Relaxed structures from a DFT study of randomly placed interstitial N atoms in Al (Fm-3m); 12.0 per 100 lattice sites

They can include metastable forms, forms that only their symmetry keeps from distorting, and reference structures, such as a clean host or a free molecule. Many lattices were held, and may come from another functional. Learned potentials proposed many of the starting structures, and made any amorphous part.

A periodic cell (208 Al and 25 N atoms), relaxed in PBEsol with the lattice free:
233
Lattice="4.1131 -10.2613 10.2582 4.0897 -8.214 -12.3055 14.3594 6.1587 0.0163" pbc="T T T"
Al 4.177 -8.176 -12.277
Al 6.207 -8.252 -10.319
Al 8.228 -6.152 -10.325
Al 12.248 -6.205 -10.28
Al 14.333 -4.233 -10.286
Al 10.238 -4.139 -10.26
Al 16.468 -2.123 -10.326
Al 18.478 -4.155 -10.211
Al 4.147 -8.242 -8.388
Al 6.172 -10.375 -8.292
Al 8.229 -8.155 -8.342
Al 12.303 -8.194 -8.273
Al 10.258 -6.17 -8.255
Al 12.23 -4.199 -8.253
Al 8.209 -4.08 -8.258
Al 14.497 -2.151 -8.302
Al 10.247 -10.252 -8.239
Al 14.331 -6.209 -8.192
Al 18.46 -6.215 -8.151
Al 16.424 -4.237 -8.232
Al 16.388 -0.076 -8.185
Al 6.214 -6.215 -8.095
N 7.182 -9.212 -7.187
N 3.116 -5.094 -7.167
N 13.325 -3.085 -7.186
N 17.464 -3.077 -7.162
Al 12.399 -10.307 -6.263
Al 10.328 -8.257 -6.322
Al 10.226 -12.377 -6.157
Al 6.15 -12.348 -6.173
Al 14.409 -8.194 -6.169
Al 18.469 -8.237 -6.155
Al 12.325 -6.17 -6.158
Al 8.215 -6.057 -6.224
Al 10.237 -4.117 -6.178
Al 8.215 -10.4 -6.14
Al 16.412 -6.202 -6.127
Al 4.27 -6.115 -6.083
Al 14.349 -4.225 -6.082
Al 6.252 -4.103 -6.137
Al 12.19 -2.064 -6.106
Al 16.264 -2.091 -6.101
Al 8.192 -2.029 -6.147
Al 6.132 -8.193 -6.009
Al 18.468 -4.198 -6.03
Al 14.321 0.039 -6.009
N 9.195 -7.289 -5.196
N 11.349 -9.273 -5.116
N 5.09 -3.031 -5.107
N 17.409 -1.009 -5.113
Al 16.417 -12.386 -4.191
Al 14.305 -10.155 -4.181
Al 20.476 -8.158 -4.209
Al 10.186 -2.12 -4.159
Al 10.292 -14.382 -4.126
Al 12.259 -12.354 -4.068
Al 8.19 -12.315 -4.101
Al 10.211 -10.356 -4.084
Al 6.223 -10.303 -4.102
Al 18.436 -10.248 -4.119
Al 16.427 -8.181 -4.093
Al 10.264 -6.17 -4.085
Al 14.383 -6.169 -4.071
Al 18.491 -6.232 -4.066
Al 8.238 -4.095 -4.128
Al 14.36 -2.138 -4.069
Al 12.394 -0.066 -4.113
Al 8.083 0.005 -4.091
Al 14.344 1.96 -4.051
Al 4.011 -8.307 -4.013
Al 8.195 -8.306 -3.972
Al 12.376 -8.134 -4.036
Al 6.156 -6.126 -4.011
Al 12.325 -4.173 -4.047
Al 16.382 -4.17 -4.013
Al 6.196 -1.989 -4.006
Al 16.457 0.125 -3.97
Al 4.077 -4.074 -3.918
N 7.219 -15.35 -3.131
N 15.302 -11.327 -3.135
N 11.242 -1.059 -3.025
N 5.157 -9.297 -2.931
Al 10.334 -16.4 -2.123
Al 12.336 -14.357 -2.075
Al 16.337 -14.392 -2.075
Al 6.165 -12.314 -2.061
Al 10.261 -12.313 -2.09
Al 18.429 -12.321 -2.088
Al 20.494 -10.296 -2.051
Al 16.401 -10.217 -2.084
Al 14.348 -8.172 -2.061
Al 18.439 -8.22 -2.084
Al 8.17 -6.209 -2.065
Al 16.414 -6.141 -2.065
Al 10.287 -4.125 -2.13
Al 14.512 -0.057 -2.073
Al 12.264 2.137 -2.149
Al 8.284 -14.28 -2.034
Al 14.282 -12.362 -1.951
Al 8.265 -10.297 -2.016
Al 12.283 -10.264 -2.006
Al 10.276 -8.254 -1.993
Al 4.108 -6.16 -1.957
Al 12.358 -6.183 -2.023
Al 6.122 -4.091 -1.971
Al 14.364 -4.142 -1.998
Al 12.273 -2.208 -1.966
Al 8.141 -2.066 -2.028
Al 4.131 -2.032 -1.982
Al 6.099 0.013 -2.024
Al 10.053 -0.047 -1.988
Al 14.528 4.128 -1.985
Al 6.208 -8.138 -1.905
Al 18.39 -4.228 -1.92
Al 2.077 -4.103 -1.943
Al 16.446 -2.075 -1.939
N 9.232 -5.128 -0.954
N 13.331 -1.016 -0.959
N 11.234 1.059 -1.023
N 13.341 3.086 -0.961
Al 18.442 -10.269 -0.183
Al 8.208 -16.464 -0.116
Al 10.338 -14.331 -0.106
Al 16.384 -8.066 -0.095
Al 20.513 -8.119 -0.067
Al 16.339 -12.4 -0.029
Al 8.235 -12.27 -0.03
Al 12.254 -12.318 0.004
Al 10.244 -10.262 0.011
Al 14.277 -10.311 -0.024
Al 6.216 -10.225 0.019
Al 8.216 -8.214 0.033
Al 12.265 -8.25 0.017
Al 6.136 -6.135 0.046
Al 14.392 -6.104 0.005
Al 18.487 -6.108 0.012
Al 16.424 -4.083 0.02
Al 2.124 -2.051 0.019
Al 6.121 -2.026 0.015
Al 4.097 0.006 -0.033
Al 8.109 -0.009 0.011
Al 6.113 2.047 0.006
Al 10.094 2.106 0.041
Al 4.145 -8.174 0.089
Al 10.348 -6.242 0.052
Al 12.349 -4.167 0.053
Al 4.113 -4.11 0.056
Al 8.11 -4.023 0.062
Al 10.18 -2.098 0.13
Al 14.452 -2.087 0.101
Al 16.445 0.008 0.071
Al 12.211 4.149 0.096
Al 12.233 -0.005 0.176
Al 14.448 2.065 0.175
N 9.292 -15.425 1.006
N 17.445 -11.295 1.032
N 15.392 -9.207 1.029
N 19.428 -9.219 1.028
Al 8.275 -14.204 2.024
Al 14.242 -12.382 2.05
Al 10.265 -12.266 2.023
Al 6.254 -12.241 1.973
Al 12.279 -10.267 2.05
Al 8.261 -10.179 2.043
Al 8.212 -6.147 2.048
Al 12.292 -6.149 2.036
Al 16.412 -6.1 2.026
Al 14.335 -4.077 2.039
Al 18.395 -3.986 2.018
Al 4.121 -2.051 2.014
Al 6.138 -0.006 2.009
Al 10.247 -8.211 2.062
Al 6.174 -8.119 2.078
Al 14.245 -8.141 2.076
Al 4.138 -6.119 2.067
Al 2.102 -4.14 2.067
Al 6.153 -4.084 2.063
Al 10.28 -4.113 2.078
Al 12.322 -2.052 2.112
Al 8.183 -2.028 2.056
Al 16.436 -2.016 2.082
Al 10.22 -0.008 2.101
Al 14.379 0 2.123
Al 16.378 -10.294 2.188
Al 18.466 -8.056 2.154
Al 12.321 1.99 2.158
N 5.203 -11.138 3.055
Al 8.2 -12.164 4.04
Al 10.319 -6.229 4.049
Al 14.26 -6.167 3.983
Al 8.14 -4.039 4.04
Al 14.242 -10.322 4.101
Al 10.263 -10.243 4.092
Al 8.235 -8.191 4.093
Al 12.236 -8.236 4.101
Al 16.466 -8.2 4.102
Al 4.137 -8.146 4.102
Al 6.16 -6.125 4.086
Al 18.495 -6.116 4.119
Al 4.111 -4.156 4.096
Al 12.306 -4.087 4.066
Al 16.447 -4.048 4.064
Al 10.28 -2.018 4.057
Al 14.388 -2.036 4.127
Al 12.318 -0.036 4.147
Al 16.428 -0.011 4.093
Al 6.27 -10.126 4.193
Al 20.457 -8.128 4.186
N 15.337 -5.153 5.134
N 9.233 -5.124 5.12
N 15.313 -9.226 5.207
Al 6.174 -8.2 6.149
Al 16.476 -6.258 6.119
Al 4.121 -6.155 6.095
Al 12.255 -6.17 6.136
Al 18.513 -4.061 6.131
Al 12.348 -2.055 6.114
Al 16.425 -1.993 6.119
Al 6.159 -12.293 6.175
Al 8.235 -10.228 6.18
Al 10.234 -8.226 6.157
Al 14.124 -8.155 6.179
Al 8.162 -6.229 6.198
Al 10.31 -4.017 6.175
Al 14.302 -4.021 6.215
N 17.435 -5.133 7.249
Al 4.206 -8.244 8.119
Al 6.232 -10.253 8.208
Al 8.237 -8.205 8.2
Al 12.211 -8.224 8.221
Al 10.24 -6.189 8.226
Al 14.232 -6.109 8.239
Al 16.322 -4.023 8.256

A periodic cell (208 Al and 25 N atoms), relaxed in PBEsol with the lattice free:
233
Lattice="4.0867 -8.231 -12.2978 -12.3237 4.1082 -8.2149 8.2045 12.3385 -4.0836" pbc="T T T"
Al 0.025 6.166 -22.555
Al -1.941 4.016 -22.518
Al -4.196 -0.009 -20.641
Al -6.212 -2.098 -20.523
Al -2.029 2.055 -20.532
Al 0.016 4.111 -20.498
Al -2.021 6.142 -20.529
Al 2.01 6.127 -20.487
Al -0.048 8.129 -20.52
Al -4.041 4.12 -20.421
N -3.129 -1.045 -19.512
Al -6.239 -0.036 -18.557
Al -0.05 2.104 -18.567
Al -4.179 6.184 -18.569
Al -6.205 -4.154 -18.486
Al -8.267 -2.117 -18.501
Al -2.029 0.041 -18.451
Al -4.128 2.021 -18.49
Al 4.091 2.04 -18.476
Al -1.964 4.033 -18.478
Al 6.113 4.008 -18.535
Al 2.027 4.116 -18.453
Al 0.001 6.143 -18.472
Al 4.006 6.064 -18.507
Al -2.026 8.208 -18.474
Al -4.224 -2.12 -18.416
Al 1.974 8.131 -18.439
Al -0.071 10.109 -18.292
N -3.103 5.115 -17.464
N 7.215 5.081 -17.451
N 0.979 1.031 -17.439
N 5.11 7.113 -17.414
Al -8.278 0.086 -16.594
Al -4.251 -4.177 -16.465
Al -6.314 -2.195 -16.478
Al 1.939 -2.044 -16.495
Al -4.061 -0.027 -16.509
Al -6.24 2.144 -16.494
Al -0.013 -4.145 -16.443
Al -2.097 -2.042 -16.441
Al -0.091 -0.089 -16.378
Al 4.028 0.044 -16.4
Al -2.039 2.016 -16.428
Al 6.129 2.019 -16.436
Al 2.048 2.152 -16.382
Al 0.029 4.131 -16.39
Al 4.042 4.055 -16.426
Al 2.057 6.138 -16.367
Al -2.102 6.253 -16.374
Al 0.154 8.26 -16.389
Al -3.993 8.36 -16.421
Al 8.309 4.04 -16.348
Al -4.187 4.079 -16.342
Al 6.1 6.032 -16.291
Al 4.049 8.206 -16.301
Al -2.008 10.369 -16.344
Al 2.059 10.201 -16.215
N -3.121 -3.18 -15.354
N 3.139 -3.035 -15.437
N -7.396 -1.057 -15.378
N -5.174 1.019 -15.426
N 9.189 0.932 -15.34
N -0.911 7.21 -15.304
N 7.173 7.225 -15.345
Al 0.09 -6.152 -14.443
Al -1.918 -4.203 -14.37
Al 0.002 -2.083 -14.382
Al -6.257 -0.002 -14.356
Al -2.017 0.008 -14.357
Al 2.035 0.003 -14.378
Al 6.057 0.011 -14.365
Al -0.009 2.03 -14.385
Al 4.006 2.011 -14.429
Al -4.04 2.119 -14.389
Al -8.352 2.184 -14.363
Al 10.276 4.081 -14.371
Al -6.186 4.157 -14.375
Al -6.311 8.292 -14.388
Al -4.167 10.283 -14.373
Al -2.008 12.531 -14.358
Al 2.037 -4.129 -14.341
Al 8.169 2.123 -14.296
Al -2.005 4.058 -14.347
Al 2.015 4.13 -14.344
Al 6.232 4.195 -14.341
Al -3.998 6.04 -14.316
Al 8.269 6.144 -14.277
Al 4.053 6.24 -14.251
Al -2.073 8.285 -14.302
Al 0.041 10.331 -14.261
Al 4.121 -1.996 -14.23
Al 0.104 6.095 -14.216
Al 2.08 8.247 -14.248
Al 6.127 8.317 -14.226
Al -3.932 -2.091 -14.091
N 7.278 -1.036 -13.38
N 5.055 3.149 -13.368
N -5.166 7.183 -13.409
N -5.179 -0.993 -13.261
N -7.265 1.098 -13.279
N -3.041 11.374 -13.331
Al 0.067 -4.051 -12.357
Al -0.047 -0.072 -12.4
Al -2.105 2.02 -12.37
Al 2.083 2.13 -12.379
Al 10.217 6.054 -12.391
Al 2.119 -6.173 -12.326
Al 4.075 -4.124 -12.293
Al 2.045 -2.1 -12.283
Al 6.15 -2.115 -12.296
Al 4.111 0.006 -12.297
Al 6.169 2.031 -12.318
Al -10.348 2.197 -12.253
Al -4.15 4.014 -12.321
Al -0.032 4.085 -12.32
Al 8.234 4.093 -12.268
Al -8.238 4.18 -12.324
Al -6.238 6.118 -12.283
Al -1.99 6.121 -12.3
Al 2.066 6.194 -12.277
Al -4.114 8.324 -12.339
Al 8.207 8.291 -12.267
Al -6.144 10.262 -12.309
Al -2.056 14.449 -12.288
Al -1.996 -1.999 -12.183
Al -8.298 0.003 -12.156
Al -6.186 2.152 -12.17
Al 4.029 4.201 -12.209
Al 6.142 6.253 -12.212
Al 0.038 8.232 -12.225
Al 4.096 8.278 -12.249
Al -1.981 10.283 -12.226
Al 2.065 10.286 -12.229
Al 0.018 12.34 -12.237
Al -4.121 12.433 -12.232
Al -4.073 0.054 -12.142
N 1.057 0.984 -11.314
N -3.127 7.177 -11.232
N 9.362 7.224 -11.185
Al -2.203 4.137 -10.364
Al -8.113 10.14 -10.355
Al 2.062 -4.137 -10.254
Al 4.114 -2.028 -10.309
Al -0.12 2.005 -10.294
Al 4.063 2.055 -10.25
Al -6.212 4.114 -10.254
Al 2.017 4.122 -10.275
Al 6.061 4.166 -10.262
Al -8.258 6.129 -10.3
Al 4.093 6.193 -10.255
Al -6.194 8.174 -10.272
Al 2.059 8.233 -10.284
Al 0.026 -2.063 -10.207
Al 2.111 -0.096 -10.206
Al 6.127 -0.06 -10.249
Al -2.097 -0.008 -10.202
Al -4.19 2.041 -10.204
Al -8.225 2.112 -10.171
Al -10.274 4.15 -10.243
Al -4.196 6.085 -10.159
Al 0.022 6.214 -10.248
Al 8.14 6.202 -10.161
Al -2.014 8.283 -10.201
Al 6.123 8.282 -10.22
Al -4.045 10.291 -10.234
Al 0.015 10.304 -10.233
Al 4.085 10.325 -10.234
Al 2.029 12.321 -10.238
Al -2.02 12.354 -10.195
Al -0.028 14.352 -10.248
Al -4.095 -2.024 -10.142
Al -6.167 0.013 -10.122
N -1.143 3.135 -9.215
N 7.154 3.124 -9.136
Al -6.162 6.072 -8.28
Al 1.979 6.098 -8.319
Al 4.131 8.293 -8.287
Al 2.026 14.319 -8.298
Al -2.061 -2.011 -8.163
Al 2.044 -2.02 -8.174
Al -0.032 -0.001 -8.2
Al 4.049 -0.024 -8.218
Al -6.199 2.043 -8.174
Al 2.015 2.032 -8.21
Al 5.993 1.967 -8.217
Al -12.294 4.124 -8.215
Al -8.24 4.067 -8.214
Al -4.18 4.095 -8.175
Al 0.047 4.135 -8.17
Al 4.032 4.065 -8.199
Al -2.091 6.184 -8.196
Al 6.162 6.219 -8.174
Al -4.078 8.223 -8.213
Al -0.053 8.257 -8.248
Al -2.031 10.284 -8.208
Al 2.038 10.298 -8.234
Al 6.146 10.304 -8.208
Al -0.005 12.304 -8.203
Al 4.101 12.341 -8.249
Al -4.123 0.013 -8.148
Al -2.149 2.006 -8.098
Al 8.157 8.312 -8.127
N 3.037 7.189 -7.227
Al -0.118 6.083 -6.266
Al -0.054 -1.964 -6.163
Al 2.013 0.033 -6.153
Al 4.033 2.04 -6.181
Al -4.134 2.055 -6.155
Al 2.021 4.028 -6.169
Al -6.202 4.073 -6.165
Al -2.087 4.086 -6.152
Al -4.134 6.111 -6.17
Al -2.02 8.174 -6.21
Al 6.145 8.243 -6.17
Al 1.966 8.307 -6.173
Al 4.118 10.265 -6.215
Al 6.213 12.315 -6.161
Al -2.068 0.005 -6.14
Al -0.047 2.029 -6.141
Al 4.131 6.109 -6.139
Al 8.199 10.355 -6.12
Al 1.972 -3.901 -5.942
N 0.986 7.074 -5.124
Al 0.035 3.977 -4.173
Al 4.047 4.043 -4.154
Al 4.056 8.15 -4.211
Al -0.018 0.025 -4.105
Al -2.07 2.023 -4.089
Al 2.032 2.012 -4.106
Al 2.136 6.066 -4.051
Al 6.191 10.302 -4.119
Al 0.022 2.041 -2.056
Al 2.047 4.049 -2.084

A periodic cell (208 Al and 25 N atoms), relaxed in PBEsol with the lattice free:
233
Lattice="-0.0167 8.2104 12.3411 0.0179 -12.2699 8.1969 16.4764 -0.0267 -0.0044" pbc="T T T"
N 11.3 -1.075 0.983
Al 0.003 -2.039 2.022
Al 8.196 -2.047 1.972
Al 6.232 -0.033 2.04
Al 14.401 -0.035 2.026
Al 12.396 -2.151 2.064
Al 4.161 -2.077 2.092
Al 1.996 -0.079 2.056
Al 10.223 0.034 2.058
Al 8.13 -4.064 3.934
Al 16.472 -4.098 4.047
Al 10.319 -2.055 4.003
Al 14.397 -2.042 4.022
Al 16.46 -0.039 4.043
Al 2.044 -6.078 4.094
Al 14.464 -6.118 4.092
Al 4.112 -4.053 4.118
Al 12.427 -4.103 4.12
Al 2.069 -2.019 4.052
Al 6.154 -2.037 4.103
Al 4.206 -0.003 4.065
Al 8.204 -0.022 4.107
Al 12.341 -0.03 4.068
Al 2.078 2.005 4.052
Al 6.196 2.021 4.098
Al 10.207 1.985 4.117
Al 14.414 1.958 4.07
Al 6.26 -6.087 4.153
N 9.282 -3.169 5.142
N 9.39 -6.915 5.176
Al 16.348 -2.066 5.957
Al 2.282 -0.002 6.004
Al 2.02 -8.154 6.149
Al 14.465 -8.159 6.147
Al 0.038 -6.126 6.089
Al 2.112 -4.079 6.09
Al 6.156 -4.083 6.118
Al 14.406 -4.133 6.102
Al 12.455 -2.09 6.093
Al 6.18 -0.016 6.149
Al 14.42 -0.017 6.141
Al 10.203 0.086 6.092
Al 4.202 2.019 6.141
Al 8.195 2.041 6.135
Al 16.462 2.024 6.097
Al 10.394 -8.167 6.189
Al 6.277 -8.141 6.2
Al 12.454 -6.154 6.16
Al 4.09 -6.087 6.187
Al 10.455 -4.158 6.243
Al 4.171 -2.035 6.171
Al 8.144 -2.039 6.182
Al 6.203 4.037 6.163
Al 2.123 4.082 6.171
Al 10.197 4.073 6.23
Al 8.112 -6.126 6.281
Al 12.364 2.062 6.258
N 1.043 -2.916 7.133
N 11.234 -1.086 7.123
N 1.088 0.904 7.112
N 13.492 3.216 7.316
Al 14.417 -10.292 8.15
Al 16.387 -8.251 8.14
Al 2.063 -6.092 8.129
Al 16.446 -4.154 8.119
Al 14.367 -1.953 8.103
Al 6.287 -10.285 8.236
Al 1.954 -10.197 8.196
Al 10.32 -10.195 8.182
Al 4.143 -8.2 8.194
Al 8.267 -8.226 8.23
Al 12.341 -8.155 8.152
Al 6.075 -6.206 8.194
Al 14.399 -6.178 8.155
Al 10.312 -6.128 8.242
Al 4.14 -4.075 8.205
Al 8.307 -4.059 8.156
Al 12.345 -4.092 8.219
Al 6.179 -2.026 8.223
Al 4.181 -0.017 8.202
Al 8.182 -0.037 8.205
Al 12.353 -0.003 8.216
Al 6.159 2.017 8.202
Al 10.322 1.988 8.192
Al 2.135 2.054 8.205
Al 4.13 4.016 8.193
Al 0.14 4.067 8.183
Al 8.149 4.093 8.167
Al 10.215 -2.1 8.333
Al 2.204 -2.039 8.319
Al 16.428 0.011 8.32
Al 14.459 1.934 8.279
Al 12.256 4.191 8.339
N 3.129 -11.363 9.093
N 7.221 -5.147 9.231
N 15.407 -3.028 9.217
N 15.407 5.061 9.217
N 1.024 -7.215 9.254
N 9.189 3.005 9.281
Al 14.408 -8.368 10.111
Al 4.191 -10.271 10.231
Al 12.404 -10.273 10.181
Al 16.451 -10.34 10.21
Al 2.133 -8.327 10.25
Al 10.229 -8.107 10.192
Al 12.267 -6.099 10.166
Al 4.174 -6.029 10.205
Al 0.104 -5.918 10.198
Al 6.178 0.024 10.249
Al 2.126 0.081 10.2
Al 4.112 2.041 10.217
Al 2.091 4.089 10.228
Al 6.147 4.06 10.246
Al 8.238 -10.246 10.256
Al 6.219 -8.244 10.263
Al 10.273 -4.083 10.294
Al 2.124 -4.033 10.329
Al 6.152 -4.014 10.287
Al 14.226 -4.011 10.289
Al 0.119 -2.027 10.301
Al 4.205 -1.984 10.31
Al 8.207 -2.016 10.29
Al 12.265 -2.006 10.274
Al 10.26 -0.04 10.277
Al 14.347 0.018 10.281
Al 12.377 2.049 10.322
Al 0.013 2.112 10.306
Al 10.301 4.091 10.344
Al 4.115 6.095 10.301
Al 8.225 6.147 10.259
Al 12.299 6.158 10.282
Al 8.322 -6.161 10.362
Al 8.12 1.949 10.373
Al 14.357 4.06 10.428
Al 0.002 6.133 10.364
N 11.327 -9.177 11.253
N 3.162 -7.162 11.297
N 15.369 -5.08 11.327
N 1.13 -0.913 11.424
Al 14.315 -6.465 11.89
Al 1.999 2.039 12.245
Al 4.201 4.129 12.209
Al 10.185 6.083 12.232
Al 0.043 -8.287 12.283
Al 8.217 -8.191 12.311
Al 6.223 -6.142 12.306
Al 4.15 -4.053 12.297
Al 8.235 -4.095 12.329
Al 12.252 -4.059 12.326
Al 6.18 -2.047 12.308
Al 10.237 -2.049 12.316
Al 14.495 -2.012 12.278
Al 4.152 0.01 12.305
Al 8.232 -0.015 12.314
Al 12.249 0.058 12.282
Al 6.172 2.041 12.295
Al 2.034 6.126 12.302
Al 6.202 6.082 12.333
Al 4.285 8.005 12.337
Al 16.409 8.149 12.328
Al 4.24 -8.272 12.356
Al 2.037 -6.084 12.363
Al 10.246 -6.11 12.385
Al 16.438 0.124 12.411
Al 10.264 2.023 12.35
Al 14.386 2.1 12.369
Al 8.245 4.071 12.353
Al 12.314 4.064 12.374
Al 16.407 4.106 12.387
Al 14.415 6.145 12.39
Al 16.452 -4.064 12.483
Al 2.091 -2.129 12.456
Al 12.175 -8.233 12.585
N 3.034 3.167 13.313
N 13.427 -7.089 13.363
N 13.356 -1.013 13.359
Al 14.647 -8.135 14.336
Al 4.038 -6.23 14.273
Al 6.24 -4.093 14.322
Al 10.345 -4.146 14.343
Al 4.08 -2.073 14.334
Al 8.157 -1.994 14.33
Al 6.251 -0.028 14.296
Al 6.156 4.122 14.317
Al 8.268 -6.162 14.396
Al 2.015 -4.081 14.438
Al 10.263 0.033 14.352
Al 14.457 0.078 14.438
Al 4.08 2.079 14.403
Al 8.27 2.071 14.355
Al 12.407 2.077 14.376
Al 16.418 2.093 14.392
Al 10.284 4.067 14.353
Al 14.385 4.123 14.413
Al 1.955 4.196 14.446
Al 0.041 -6.065 14.454
Al 12.367 -6.003 14.485
Al 14.438 -4.012 14.485
Al 12.262 -2.047 14.464
Al 0.038 -1.937 14.487
Al 2.054 0.027 14.45
N 5.153 -5.222 15.355
N 9.298 -3.017 15.408
N 5.183 1.002 15.432
Al 10.509 2.116 16.295
Al 2.084 -6.175 16.44
Al 10.288 -6.14 16.432
Al 4.048 -4.15 16.421
Al 6.225 -2.135 16.372
Al 8.324 0.103 16.433
Al 6.248 -6.231 16.485
Al 14.356 -5.955 16.496
Al 8.229 -4.141 16.464
Al 12.349 -3.981 16.469
Al 16.423 -4.012 16.487
Al 14.418 -1.972 16.489
Al 1.988 -1.94 16.487
Al 10.345 -1.904 16.495
Al 3.981 0.052 16.509
Al 12.443 0.055 16.472
Al 16.444 0.055 16.461
N 5.185 -1.027 17.467
N 3.058 -3.053 17.591
Al 1.904 -4.207 18.5
Al 6.246 -4.15 18.49
Al 10.29 -4.05 18.477
Al 14.376 -4.048 18.5
Al 8.306 -1.993 18.511
Al 12.362 -2.003 18.487
Al 16.414 -2.024 18.496
Al 4.191 -2.035 18.668
Al 8.248 -4.074 20.526
Al 12.38 -4.013 20.469
